Relaxed structures from a DFT study of Sc on Cu's site at the 1/2⟨110⟩ edge dislocation in Cu (Fm-3m)

They can include metastable forms and reference structures, such as a clean host or a free molecule. Learned potentials proposed many of the starting structures, and made any amorphous part.

The defect in the dipole's cell (Cu743Sc), relaxed in PBEsol with the first 500 atoms held:
744
Lattice="39.2928 0 0 0.0652 24.6673 2.1821 0 0 8.7284" pbc="T T T"
Cu 5.089 1.185 0.643
Cu 7.713 1.241 0.63
Cu 12.999 1.242 0.629
Cu 15.63 1.194 0.639
Cu 10.354 1.254 0.627
Cu 18.799 7.198 0.646
Cu 26.096 0.787 0.714
Cu 28.706 0.751 0.716
Cu 31.32 0.75 0.717
Cu 33.928 0.782 0.716
Cu 23.487 0.863 0.704
Cu 36.534 0.855 0.705
Cu 20.872 0.974 0.684
Cu 39.145 0.963 0.687
Cu 2.47 1.083 0.664
Cu 18.251 1.096 0.66
Cu 4.413 7.314 0.707
Cu 16.393 7.328 0.745
Cu 6.801 7.376 0.841
Cu 14.007 7.36 0.882
Cu 9.194 7.347 0.952
Cu 11.606 7.337 0.968
Cu 11.69 3.262 1.247
Cu 1.09 3.043 1.344
Cu 19.637 3.057 1.338
Cu 3.714 3.163 1.313
Cu 6.355 3.248 1.277
Cu 14.358 3.248 1.267
Cu 17.007 3.177 1.303
Cu 9.016 3.266 1.251
Cu 35.009 8.998 1.342
Cu 27.433 2.8 1.384
Cu 30.016 2.782 1.385
Cu 32.599 2.797 1.386
Cu 35.184 2.846 1.381
Cu 22.25 2.94 1.364
Cu 24.846 2.852 1.379
Cu 37.776 2.931 1.367
Cu 37.483 9.075 1.36
Cu 0.648 9.191 1.385
Cu 3.089 9.328 1.43
Cu 37.361 15.303 1.44
Cu 5.526 9.432 1.498
Cu 15.269 9.433 1.52
Cu 0.508 15.44 1.487
Cu 2.964 15.559 1.514
Cu 5.437 15.64 1.531
Cu 7.921 15.679 1.546
Cu 12.893 15.679 1.548
Cu 10.399 9.442 1.607
Cu 12.832 9.444 1.587
Cu 7.966 9.455 1.571
Cu 10.407 15.689 1.554
Cu 10.356 5.27 1.825
Cu 13.034 5.269 1.841
Cu 4.961 5.233 1.935
Cu 15.742 5.24 1.909
Cu 7.671 5.276 1.856
Cu 21.044 5.02 2.031
Cu 38.989 5.01 2.039
Cu 2.3 5.124 2.001
Cu 18.425 5.138 1.986
Cu 28.745 4.833 2.072
Cu 31.298 4.831 2.073
Cu 23.625 4.925 2.056
Cu 26.189 4.862 2.068
Cu 33.853 4.858 2.071
Cu 36.414 4.918 2.061
Cu 36.209 11.102 2.103
Cu 38.665 11.208 2.132
Cu 1.818 11.341 2.164
Cu 4.266 11.46 2.203
Cu 6.72 11.522 2.248
Cu 36.041 17.319 2.158
Cu 38.456 17.451 2.243
Cu 32.718 23.4 2.246
Cu 35.344 23.451 2.234
Cu 37.963 23.549 2.213
Cu 1.288 23.669 2.191
Cu 19.561 23.681 2.189
Cu 3.9 23.779 2.171
Cu 16.947 23.789 2.17
Cu 6.506 23.856 2.16
Cu 9.114 23.892 2.158
Cu 11.727 23.894 2.159
Cu 14.338 23.862 2.16
Cu 9.175 11.532 2.286
Cu 11.625 11.528 2.291
Cu 14.078 11.518 2.26
Cu 1.626 17.575 2.27
Cu 4.123 17.67 2.273
Cu 6.636 17.729 2.274
Cu 14.188 17.732 2.275
Cu 9.154 17.755 2.276
Cu 11.671 17.755 2.277
Cu 3.779 1.138 2.835
Cu 6.399 1.22 2.817
Cu 14.316 1.224 2.814
Cu 16.941 1.15 2.831
Cu 9.031 1.251 2.81
Cu 11.678 1.251 2.809
Cu 32.547 6.896 2.782
Cu 35.064 6.934 2.784
Cu 37.572 7.008 2.784
Cu 0.765 7.115 2.794
Cu 3.209 7.248 2.841
Cu 30.013 0.746 2.898
Cu 24.791 0.82 2.893
Cu 27.4 0.765 2.898
Cu 32.625 0.761 2.899
Cu 35.231 0.814 2.894
Cu 22.18 0.915 2.877
Cu 37.838 0.906 2.879
Cu 1.16 1.023 2.858
Cu 19.562 1.036 2.854
Cu 17.591 7.269 2.869
Cu 37.408 13.226 2.871
Cu 0.561 13.357 2.907
Cu 3.01 13.484 2.937
Cu 5.608 7.36 2.953
Cu 15.2 7.36 2.996
Cu 5.47 13.57 2.965
Cu 7.936 13.607 2.993
Cu 10.403 13.612 3.007
Cu 12.869 13.604 2.997
Cu 0.148 19.567 3.039
Cu 2.738 19.674 3.008
Cu 5.306 19.753 2.991
Cu 7.864 19.8 2.985
Cu 10.417 19.815 2.985
Cu 12.971 19.803 2.987
Cu 15.529 19.76 2.993
Cu 12.81 7.347 3.118
Cu 7.995 7.365 3.088
Cu 36.807 19.45 3.092
Cu 10.399 7.336 3.155
Cu 7.683 3.263 3.444
Cu 10.353 3.264 3.428
Cu 13.026 3.259 3.437
Cu 20.946 2.996 3.534
Cu 39.077 2.984 3.539
Cu 2.4 3.104 3.512
Cu 18.324 3.12 3.504
Cu 5.032 3.214 3.477
Cu 15.685 3.222 3.467
Cu 33.767 8.975 3.517
Cu 36.248 9.031 3.533
Cu 26.14 2.821 3.565
Cu 28.725 2.787 3.567
Cu 31.308 2.786 3.568
Cu 33.891 2.817 3.567
Cu 23.549 2.892 3.555
Cu 36.479 2.884 3.558
Cu 38.715 9.129 3.553
Cu 1.87 9.259 3.587
Cu 4.307 9.389 3.643
Cu 36.143 15.245 3.589
Cu 38.58 15.371 3.648
Cu 14.05 9.445 3.74
Cu 16.489 9.4 3.664
Cu 6.747 9.452 3.719
Cu 1.733 15.503 3.684
Cu 4.199 15.605 3.705
Cu 6.678 15.664 3.721
Cu 9.164 15.687 3.733
Cu 11.65 15.686 3.735
Cu 14.135 15.665 3.723
Cu 38.032 21.527 3.731
Cu 1.356 21.648 3.703
Cu 3.956 21.751 3.683
Cu 6.545 21.821 3.673
Cu 14.296 21.827 3.674
Cu 16.885 21.76 3.683
Cu 9.128 21.856 3.671
Cu 11.711 21.858 3.672
Cu 9.183 9.448 3.778
Cu 11.615 9.441 3.786
Cu 35.399 21.422 3.766
Cu 9.018 5.274 4.016
Cu 11.693 5.269 4.009
Cu 17.093 5.196 4.133
Cu 6.315 5.265 4.074
Cu 14.385 5.262 4.051
Cu 24.909 4.889 4.246
Cu 35.132 4.884 4.25
Cu 22.338 4.968 4.228
Cu 37.699 4.961 4.234
Cu 0.993 5.065 4.204
Cu 19.741 5.077 4.194
Cu 3.622 5.183 4.154
Cu 27.468 4.844 4.253
Cu 30.021 4.828 4.255
Cu 32.575 4.841 4.255
Cu 34.978 11.068 4.271
Cu 37.438 11.149 4.3
Cu 0.595 11.273 4.329
Cu 5.203 23.822 4.347
Cu 15.642 23.831 4.346
Cu 7.809 23.879 4.34
Cu 10.42 23.897 4.341
Cu 13.033 23.882 4.341
Cu 3.041 11.406 4.365
Cu 5.492 11.499 4.407
Cu 15.305 11.501 4.418
Cu 37.243 17.382 4.391
Cu 0.389 17.517 4.444
Cu 31.399 23.391 4.43
Cu 34.033 23.419 4.424
Cu 36.653 23.495 4.406
Cu 39.272 23.609 4.384
Cu 2.595 23.727 4.363
Cu 18.253 23.739 4.361
Cu 7.948 11.531 4.452
Cu 10.4 11.53 4.475
Cu 12.851 11.526 4.461
Cu 2.872 17.626 4.455
Cu 5.379 17.704 4.455
Cu 7.895 17.745 4.457
Cu 12.93 17.747 4.459
Cu 10.413 17.758 4.459
Cu 20.872 0.974 5.048
Cu 2.47 1.083 5.029
Cu 18.251 1.096 5.024
Cu 5.089 1.185 5.007
Cu 7.713 1.241 4.994
Cu 12.999 1.242 4.993
Cu 15.63 1.194 5.003
Cu 10.354 1.254 4.991
Cu 31.288 6.888 4.963
Cu 33.806 6.911 4.966
Cu 36.32 6.966 4.966
Cu 38.819 7.058 4.969
Cu 1.993 7.179 4.992
Cu 18.799 7.198 5.011
Cu 36.183 13.174 5.033
Cu 26.096 0.787 5.079
Cu 28.706 0.751 5.08
Cu 31.32 0.75 5.081
Cu 33.928 0.782 5.08
Cu 23.487 0.863 5.068
Cu 36.534 0.855 5.07
Cu 39.145 0.963 5.051
Cu 4.413 7.314 5.071
Cu 16.393 7.328 5.109
Cu 38.631 13.289 5.072
Cu 1.784 13.423 5.105
Cu 4.239 13.533 5.133
Cu 6.801 7.376 5.206
Cu 14.007 7.36 5.246
Cu 6.703 13.594 5.162
Cu 9.17 13.612 5.185
Cu 11.636 13.61 5.187
Cu 14.101 13.593 5.167
Cu 38.132 19.508 5.243
Cu 1.447 19.623 5.204
Cu 4.023 19.717 5.18
Cu 6.586 19.781 5.169
Cu 9.141 19.811 5.166
Cu 11.694 19.812 5.167
Cu 14.249 19.785 5.171
Cu 9.194 7.347 5.316
Cu 11.606 7.337 5.332
Cu 35.464 19.403 5.313
Cu 6.355 3.248 5.641
Cu 14.358 3.248 5.632
Cu 9.016 3.266 5.615
Cu 11.69 3.262 5.612
Cu 27.433 2.8 5.749
Cu 35.184 2.846 5.746
Cu 22.25 2.94 5.728
Cu 24.846 2.852 5.743
Cu 37.776 2.931 5.731
Cu 1.09 3.043 5.708
Cu 19.637 3.057 5.702
Cu 3.714 3.163 5.677
Cu 17.007 3.177 5.668
Cu 35.009 8.998 5.707
Cu 37.483 9.075 5.724
Cu 30.016 2.782 5.75
Cu 32.599 2.797 5.75
Cu 0.648 9.191 5.75
Cu 3.089 9.328 5.794
Cu 37.361 15.303 5.804
Cu 5.526 9.432 5.862
Cu 15.269 9.433 5.884
Cu 7.966 9.455 5.936
Cu 0.508 15.44 5.851
Cu 2.964 15.559 5.878
Cu 5.437 15.64 5.896
Cu 7.921 15.679 5.91
Cu 10.407 15.689 5.918
Cu 12.893 15.679 5.912
Cu 36.717 21.469 5.93
Cu 39.343 21.589 5.898
Cu 2.658 21.703 5.874
Cu 5.251 21.791 5.859
Cu 7.837 21.843 5.854
Cu 13.003 21.847 5.855
Cu 15.589 21.798 5.86
Cu 10.42 21.861 5.854
Cu 10.399 9.442 5.971
Cu 12.832 9.444 5.951
Cu 34.075 21.391 5.966
Cu 7.671 5.276 6.22
Cu 10.356 5.27 6.189
Cu 13.034 5.268 6.205
Cu 18.425 5.138 6.35
Cu 4.961 5.233 6.299
Cu 15.742 5.24 6.273
Cu 28.745 4.833 6.436
Cu 31.298 4.831 6.437
Cu 23.625 4.925 6.421
Cu 26.189 4.862 6.432
Cu 33.853 4.858 6.435
Cu 36.414 4.918 6.425
Cu 21.044 5.02 6.395
Cu 38.989 5.01 6.403
Cu 2.3 5.124 6.365
Cu 36.209 11.102 6.468
Cu 38.665 11.208 6.496
Cu 1.818 11.341 6.528
Cu 36.041 17.319 6.522
Cu 3.9 23.779 6.536
Cu 16.947 23.789 6.534
Cu 6.506 23.856 6.524
Cu 9.114 23.892 6.523
Cu 11.727 23.894 6.523
Cu 14.338 23.862 6.525
Cu 4.266 11.46 6.567
Cu 6.72 11.522 6.612
Cu 9.175 11.532 6.65
Cu 14.078 11.518 6.624
Cu 38.456 17.451 6.607
Cu 1.626 17.575 6.634
Cu 4.123 17.67 6.637
Cu 6.636 17.729 6.638
Cu 14.188 17.732 6.639
Cu 9.154 17.755 6.641
Cu 11.671 17.755 6.642
Cu 32.718 23.4 6.61
Cu 35.344 23.451 6.598
Cu 37.963 23.549 6.577
Cu 1.288 23.669 6.555
Cu 19.561 23.681 6.553
Cu 11.625 11.528 6.655
Cu 32.547 6.896 7.146
Cu 35.064 6.934 7.148
Cu 37.572 7.008 7.148
Cu 22.18 0.915 7.241
Cu 37.838 0.906 7.243
Cu 1.16 1.023 7.222
Cu 19.562 1.036 7.218
Cu 3.779 1.138 7.199
Cu 6.399 1.22 7.181
Cu 14.316 1.224 7.178
Cu 16.941 1.15 7.195
Cu 9.031 1.251 7.173
Cu 11.678 1.251 7.173
Cu 0.765 7.115 7.157
Cu 3.209 7.248 7.204
Cu 17.591 7.269 7.233
Cu 37.408 13.226 7.235
Cu 30.013 0.746 7.262
Cu 24.791 0.82 7.256
Cu 27.4 0.765 7.262
Cu 32.625 0.761 7.263
Cu 35.231 0.814 7.258
Cu 5.608 7.36 7.316
Cu 0.561 13.357 7.271
Cu 3.01 13.484 7.302
Cu 5.47 13.57 7.33
Cu 7.864 19.8 7.349
Cu 10.417 19.815 7.349
Cu 15.2 7.36 7.36
Cu 7.936 13.607 7.357
Cu 10.403 13.612 7.371
Cu 12.869 13.604 7.362
Cu 0.148 19.567 7.403
Cu 2.738 19.674 7.372
Cu 5.306 19.753 7.355
Cu 12.971 19.803 7.351
Cu 15.529 19.76 7.357
Cu 10.399 7.336 7.519
Cu 12.809 7.347 7.482
Cu 7.995 7.365 7.452
Cu 36.807 19.45 7.456
Cu 5.032 3.214 7.841
Cu 15.685 3.222 7.83
Cu 7.683 3.263 7.808
Cu 10.353 3.264 7.792
Cu 13.026 3.259 7.801
Cu 26.14 2.821 7.929
Cu 28.725 2.787 7.931
Cu 31.308 2.786 7.932
Cu 33.891 2.817 7.931
Cu 23.549 2.892 7.919
Cu 36.479 2.884 7.921
Cu 20.946 2.996 7.898
Cu 39.077 2.984 7.902
Cu 2.4 3.104 7.875
Cu 18.324 3.12 7.868
Cu 33.767 8.975 7.881
Cu 36.248 9.031 7.896
Cu 38.715 9.129 7.917
Cu 1.87 9.259 7.951
Cu 4.307 9.389 8.007
Cu 16.489 9.4 8.028
Cu 36.143 15.245 7.954
Cu 38.58 15.371 8.013
Cu 1.733 15.503 8.049
Cu 3.956 21.751 8.048
Cu 6.545 21.821 8.037
Cu 14.296 21.827 8.038
Cu 16.885 21.76 8.048
Cu 9.128 21.856 8.036
Cu 11.711 21.858 8.036
Cu 9.183 9.448 8.142
Cu 14.05 9.445 8.104
Cu 6.747 9.452 8.083
Cu 4.199 15.605 8.07
Cu 6.678 15.664 8.086
Cu 9.164 15.687 8.098
Cu 11.65 15.686 8.099
Cu 14.135 15.665 8.088
Cu 35.399 21.422 8.13
Cu 38.032 21.527 8.095
Cu 1.356 21.648 8.067
Cu 11.615 9.441 8.15
Cu 6.315 5.265 8.438
Cu 9.018 5.274 8.38
Cu 11.693 5.269 8.373
Cu 14.385 5.262 8.414
Cu 3.622 5.183 8.518
Cu 17.093 5.196 8.497
Cu 27.468 4.844 8.616
Cu 30.021 4.828 8.618
Cu 32.575 4.841 8.619
Cu 24.909 4.889 8.609
Cu 35.132 4.884 8.613
Cu 22.338 4.968 8.592
Cu 37.699 4.961 8.597
Cu 0.993 5.065 8.568
Cu 19.741 5.077 8.558
Cu 34.978 11.068 8.635
Cu 37.438 11.149 8.663
Cu 0.595 11.273 8.693
Cu 3.041 11.406 8.729
Cu 39.272 23.609 8.749
Cu 2.595 23.727 8.727
Cu 18.253 23.739 8.725
Cu 5.203 23.822 8.711
Cu 15.642 23.831 8.711
Cu 7.809 23.879 8.705
Cu 10.42 23.897 8.706
Cu 13.033 23.882 8.706
Cu 5.492 11.499 8.771
Cu 7.948 11.531 8.816
Cu 10.4 11.53 8.839
Cu 12.851 11.526 8.825
Cu 15.305 11.501 8.782
Cu 37.243 17.382 8.756
Cu 0.389 17.517 8.809
Cu 2.872 17.626 8.82
Cu 5.379 17.704 8.82
Cu 7.895 17.745 8.822
Cu 12.93 17.747 8.823
Cu 10.413 17.758 8.824
Cu 31.399 23.391 8.795
Cu 34.033 23.419 8.789
Cu 36.653 23.495 8.771
Cu 31.288 6.888 9.327
Cu 33.806 6.911 9.329
Cu 36.32 6.966 9.33
Cu 38.819 7.058 9.332
Cu 1.993 7.179 9.356
Cu 36.183 13.174 9.398
Cu 38.631 13.289 9.437
Cu 1.784 13.423 9.47
Cu 4.239 13.533 9.498
Cu 6.703 13.594 9.527
Cu 9.17 13.612 9.549
Cu 14.101 13.593 9.532
Cu 4.023 19.717 9.545
Cu 6.586 19.781 9.534
Cu 9.141 19.811 9.531
Cu 11.694 19.812 9.532
Cu 14.249 19.785 9.536
Cu 11.636 13.61 9.552
Cu 38.132 19.508 9.608
Cu 1.447 19.623 9.568
Cu 35.464 19.403 9.677
Cu 2.658 21.703 10.239
Cu 5.251 21.791 10.224
Cu 7.837 21.843 10.218
Cu 13.003 21.847 10.22
Cu 15.589 21.798 10.224
Cu 10.42 21.861 10.219
Cu 34.075 21.391 10.331
Cu 36.717 21.469 10.295
Cu 39.343 21.589 10.263
Cu 27.554 8.957 1.332
Cu 30.039 8.954 1.322
Cu 32.525 8.962 1.329
Cu 25.07 8.989 1.35
Cu 22.598 9.073 1.369
Cu 20.146 9.204 1.396
Cu 17.707 9.344 1.447
Sc 25.17 15.233 1.36
Cu 34.933 15.207 1.371
Cu 22.644 15.315 1.44
Cu 20.236 15.45 1.48
Cu 15.363 15.644 1.531
Cu 17.816 15.569 1.51
Cu 28.86 17.309 1.909
Cu 31.267 17.303 1.916
Cu 33.658 17.27 2.022
Cu 26.47 17.37 2.003
Cu 26.347 11.032 2.084
Cu 28.811 11.035 2.054
Cu 31.278 11.03 2.054
Cu 33.745 11.046 2.074
Cu 23.88 11.085 2.114
Cu 21.429 11.219 2.136
Cu 24.017 17.422 2.143
Cu 18.981 11.354 2.169
Cu 16.532 11.467 2.21
Cu 21.618 17.46 2.233
Cu 27.438 23.412 2.246
Cu 24.803 23.465 2.234
Cu 22.179 23.562 2.213
Cu 19.175 17.588 2.267
Cu 16.692 17.68 2.275
Cu 30.082 23.394 2.25
Cu 24.998 6.933 2.787
Cu 27.513 6.896 2.783
Cu 30.03 6.885 2.78
Cu 22.494 7.013 2.789
Cu 20.019 7.129 2.805
Cu 27.589 13.129 2.776
Cu 30.05 13.114 2.764
Cu 32.505 13.111 2.784
Cu 34.959 13.138 2.828
Cu 25.14 13.082 2.871
Cu 22.697 13.242 2.863
Cu 20.24 13.366 2.902
Cu 17.787 13.492 2.934
Cu 15.33 13.571 2.969
Cu 20.695 19.582 3.05
Cu 18.1 19.687 3.013
Cu 23.324 19.515 3.13
Cu 26.037 19.423 3.195
Cu 28.735 19.379 3.221
Cu 31.413 19.372 3.224
Cu 34.11 19.376 3.173
Cu 23.833 9.03 3.543
Cu 26.311 8.973 3.524
Cu 28.795 8.958 3.507
Cu 31.281 8.956 3.506
Cu 28.856 15.206 3.452
Cu 31.279 15.198 3.462
Cu 33.709 15.19 3.513
Cu 21.371 9.14 3.562
Cu 18.926 9.276 3.6
Cu 26.43 15.193 3.575
Cu 23.917 15.261 3.633
Cu 21.486 15.384 3.636
Cu 19.056 15.514 3.682
Cu 16.603 15.612 3.703
Cu 22.095 21.557 3.744
Cu 19.487 21.66 3.705
Cu 27.414 21.398 3.8
Cu 30.08 21.382 3.812
Cu 32.748 21.381 3.799
Cu 24.748 21.451 3.776
Cu 27.648 17.296 4.127
Cu 30.059 17.312 4.084
Cu 32.463 17.284 4.142
Cu 27.578 11.041 4.247
Cu 30.044 11.033 4.231
Cu 32.512 11.035 4.243
Cu 25.246 17.289 4.221
Cu 25.113 11.043 4.302
Cu 22.655 11.159 4.305
Cu 20.204 11.286 4.332
Cu 34.849 17.278 4.275
Cu 17.757 11.417 4.369
Cu 22.839 17.404 4.365
Cu 20.409 17.529 4.439
Cu 26.12 23.435 4.42
Cu 28.758 23.398 4.43
Cu 23.491 23.511 4.407
Cu 20.865 23.626 4.387
Cu 17.939 17.639 4.456
Cu 15.44 17.711 4.457
Cu 28.826 13.116 4.948
Cu 31.278 13.111 4.949
Cu 26.255 6.912 4.966
Cu 28.772 6.888 4.962
Cu 23.744 6.97 4.969
Cu 21.252 7.067 4.974
Cu 26.372 13.118 5.006
Cu 33.731 13.118 4.986
Cu 23.912 13.177 5.047
Cu 21.459 13.295 5.065
Cu 19.013 13.432 5.098
Cu 16.561 13.538 5.133
Cu 19.389 19.638 5.213
Cu 16.811 19.729 5.184
Cu 24.696 19.413 5.33
Cu 22.004 19.522 5.263
Cu 27.407 19.384 5.385
Cu 30.078 19.376 5.411
Cu 32.756 19.368 5.389
Cu 30.064 15.203 5.632
Cu 25.071 8.989 5.722
Cu 27.553 8.963 5.695
Cu 30.039 8.955 5.685
Cu 32.526 8.961 5.691
Cu 22.599 9.081 5.732
Cu 25.177 15.217 5.722
Cu 27.653 15.2 5.668
Cu 32.493 15.19 5.662
Cu 34.926 15.207 5.734
Cu 20.144 9.205 5.759
Cu 17.706 9.343 5.81
Cu 22.695 15.31 5.783
Cu 20.279 15.448 5.844
Cu 15.37 15.644 5.896
Cu 17.833 15.568 5.873
Cu 23.426 21.479 5.934
Cu 20.793 21.599 5.906
Cu 18.183 21.715 5.876
Cu 26.08 21.415 5.959
Cu 28.745 21.388 5.989
Cu 31.414 21.379 5.991
Cu 26.439 17.301 6.344
Cu 28.846 17.307 6.274
Cu 31.261 17.301 6.283
Cu 28.815 11.032 6.417
Cu 31.281 11.029 6.415
Cu 33.746 11.045 6.438
Cu 33.656 17.269 6.385
Cu 26.347 11.05 6.451
Cu 23.882 11.107 6.479
Cu 21.423 11.213 6.498
Cu 18.977 11.352 6.53
Cu 24.043 17.321 6.469
Cu 16.53 11.466 6.574
Cu 21.638 17.455 6.595
Cu 19.184 17.587 6.633
Cu 16.694 17.679 6.638
Cu 27.436 23.411 6.609
Cu 30.08 23.393 6.613
Cu 24.804 23.46 6.597
Cu 22.181 23.559 6.579
Cu 27.513 6.894 7.146
Cu 30.033 6.881 7.142
Cu 27.61 13.112 7.148
Cu 30.06 13.11 7.125
Cu 32.507 13.11 7.146
Cu 24.998 6.93 7.152
Cu 22.494 7.011 7.152
Cu 20.016 7.124 7.166
Cu 34.959 13.138 7.192
Cu 22.675 13.222 7.23
Cu 25.142 13.152 7.212
Cu 20.23 13.361 7.264
Cu 17.785 13.491 7.298
Cu 15.33 13.571 7.332
Cu 20.698 19.575 7.415
Cu 18.099 19.686 7.379
Cu 26.075 19.428 7.525
Cu 34.11 19.375 7.536
Cu 23.352 19.45 7.472
Cu 28.744 19.377 7.586
Cu 31.413 19.37 7.589
Cu 26.429 15.212 7.814
Cu 28.86 15.2 7.827
Cu 31.28 15.197 7.818
Cu 28.803 8.943 7.867
Cu 23.832 9.027 7.903
Cu 26.312 8.969 7.885
Cu 31.283 8.954 7.869
Cu 21.362 9.123 7.922
Cu 33.709 15.189 7.878
Cu 23.919 15.252 7.873
Cu 18.924 9.275 7.964
Cu 21.491 15.37 8.006
Cu 19.057 15.511 8.038
Cu 16.603 15.611 8.067
Cu 24.75 21.439 8.13
Cu 22.113 21.531 8.099
Cu 19.489 21.658 8.07
Cu 27.418 21.407 8.162
Cu 30.08 21.383 8.175
Cu 32.748 21.38 8.162
Cu 30.053 17.309 8.445
Cu 27.634 17.296 8.492
Cu 32.463 17.283 8.505
Cu 25.113 11.047 8.641
Cu 27.597 11.004 8.603
Cu 30.051 11.027 8.595
Cu 32.514 11.034 8.608
Cu 34.848 17.278 8.638
Cu 25.241 17.373 8.56
Cu 22.635 11.117 8.66
Cu 20.198 11.28 8.696
Cu 17.755 11.417 8.734
Cu 22.854 17.363 8.737
Cu 20.871 23.618 8.747
Cu 20.419 17.522 8.799
Cu 17.941 17.637 8.818
Cu 15.441 17.711 8.821
Cu 26.117 23.432 8.786
Cu 28.759 23.401 8.795
Cu 23.491 23.506 8.769
Cu 26.255 6.91 9.33
Cu 28.772 6.887 9.327
Cu 23.743 6.967 9.333
Cu 21.251 7.064 9.34
Cu 26.402 13.058 9.334
Cu 28.841 13.107 9.311
Cu 31.284 13.109 9.316
Cu 33.733 13.118 9.35
Cu 23.882 13.109 9.38
Cu 21.449 13.288 9.428
Cu 19.009 13.431 9.465
Cu 16.559 13.538 9.497
Cu 16.813 19.728 9.548
Cu 22.021 19.51 9.621
Cu 19.396 19.634 9.574
Cu 27.413 19.409 9.74
Cu 24.705 19.45 9.693
Cu 30.076 19.376 9.776
Cu 32.756 19.367 9.752
Cu 27.696 15.203 10.015
Cu 30.104 15.202 9.997
Cu 32.508 15.19 10.028
Cu 18.186 21.714 10.238
Cu 26.082 21.421 10.334
Cu 23.424 21.489 10.299
Cu 20.798 21.597 10.264
Cu 28.751 21.394 10.357
Cu 31.415 21.379 10.354
